Relaxed surfaces of MgN3Zr2 (I4/mmm)

Miller indices refer to the conventional cell with roughly a = 3.2 Å, c = 13.6 Å. A slab's termination, or an adsorbate's site, needn't be the most stable one. Unless it was free, the lattice is the bulk crystal's, which may come from another functional.

A (110) slab (4 Mg, 12 N and 8 Zr atoms), relaxed in r2SCAN:
24
Lattice="4.5322 0 0 -2.2661 6.7673 0 0 0 21.7983" pbc="T T F"
N 2.266 0 7.471
N 0 2.28 7.516
N 2.266 4.488 7.516
Mg 0 0 7.581
Zr 2.266 2.167 7.59
Zr 0 4.6 7.59
N 2.266 2.221 9.708
N 0 4.546 9.708
N 0 0 9.79
Mg 2.266 0 9.775
Zr 0 2.149 9.794
Zr 2.266 4.619 9.794
Mg 0 0 12.024
N 2.266 0 12.008
Zr 2.266 2.149 12.004
Zr 0 4.619 12.004
N 0 2.221 12.09
N 2.266 4.546 12.09
Mg 2.266 0 14.217
Zr 0 2.167 14.208
Zr 2.266 4.6 14.208
N 0 0 14.327
N 2.266 2.28 14.282
N 0 4.488 14.282

A (110) slab with H added as an adsorbate (1 H, 8 Mg, 24 N and 16 Zr atoms), relaxed in r2SCAN with the first 24 atoms held:
49
Lattice="2.2661 6.7673 0 -9.0644 0 0 0 0 21.7983" pbc="T T F"
N -6.798 0 6.221
N -2.266 0 6.221
Mg -4.532 0 6.331
Mg 0 0 6.331
Zr -6.798 2.167 6.34
Zr -2.266 2.167 6.34
N -4.532 2.28 6.266
N 0 2.28 6.266
N -6.798 4.488 6.266
N -2.266 4.488 6.266
Zr -4.532 4.6 6.34
Zr 0 4.6 6.34
Mg -6.798 0 8.525
N -4.532 0 8.54
Mg -2.266 0 8.525
N 0 0 8.54
Zr -4.532 2.149 8.544
Zr 0 2.149 8.544
N -6.798 2.221 8.458
N -2.266 2.221 8.458
N -4.532 4.546 8.458
N 0 4.546 8.458
Zr -6.798 4.619 8.544
Zr -2.266 4.619 8.544
Mg -9.062 0.005 10.775
N -6.793 0.002 10.754
Mg -4.535 0.025 10.799
Zr -6.763 2.138 10.758
Zr -2.302 2.138 10.758
N -0.001 2.225 10.846
N -4.532 2.256 10.801
N -6.798 4.54 10.839
N -2.265 4.538 10.838
Zr -4.531 4.609 10.774
Zr -0.001 4.624 10.757
N -0.005 6.766 10.761
Mg -6.803 0.003 12.983
Zr -0.002 2.167 12.952
N -6.806 2.291 13.009
N -2.259 2.292 13.013
N -4.53 4.509 12.986
N 0.001 4.478 13.027
Zr -6.787 4.599 12.97
Zr -2.277 4.601 12.97
Mg 0.005 6.764 12.989
N -2.263 6.762 13.052
N 2.264 6.764 13.061
Zr -4.529 2.14 13.224
H -4.538 2.373 15.136

A (110) slab with H added as an adsorbate (1 H, 8 Mg, 24 N and 16 Zr atoms), relaxed in r2SCAN with the first 24 atoms held:
49
Lattice="2.2661 6.7673 0 -9.0644 0 0 0 0 21.7983" pbc="T T F"
N -6.798 0 6.221
N -2.266 0 6.221
Mg -4.532 0 6.331
Mg 0 0 6.331
Zr -6.798 2.167 6.34
Zr -2.266 2.167 6.34
N -4.532 2.28 6.266
N 0 2.28 6.266
N -6.798 4.488 6.266
N -2.266 4.488 6.266
Zr -4.532 4.6 6.34
Zr 0 4.6 6.34
Mg -6.798 0 8.525
N -4.532 0 8.54
Mg -2.266 0 8.525
N 0 0 8.54
Zr -4.532 2.149 8.544
Zr 0 2.149 8.544
N -6.798 2.221 8.458
N -2.266 2.221 8.458
N -4.532 4.546 8.458
N 0 4.546 8.458
Zr -6.798 4.619 8.544
Zr -2.266 4.619 8.544
N -6.798 0 10.728
Mg -4.527 0.019 10.791
N -2.266 0 10.772
Zr -6.789 2.139 10.768
Zr -2.297 2.146 10.756
N -0.013 2.219 10.836
N -2.253 4.549 10.836
Zr -4.541 4.629 10.768
Zr 0.031 4.622 10.756
Mg -6.803 6.748 10.791
N -4.545 2.245 10.867
N -6.786 4.522 10.867
N -6.88 2.201 12.905
Zr -0.009 2.156 12.948
N -4.451 4.566 12.905
Zr -2.257 4.612 12.948
Mg -6.798 0 12.952
Mg -2.266 0 12.997
N -4.525 0.036 13.091
Zr -4.579 2.205 13.105
N -2.29 2.307 13.054
N 0.024 4.461 13.054
Zr -6.751 4.562 13.105
N -6.805 6.731 13.091
H -5.665 3.384 14.634
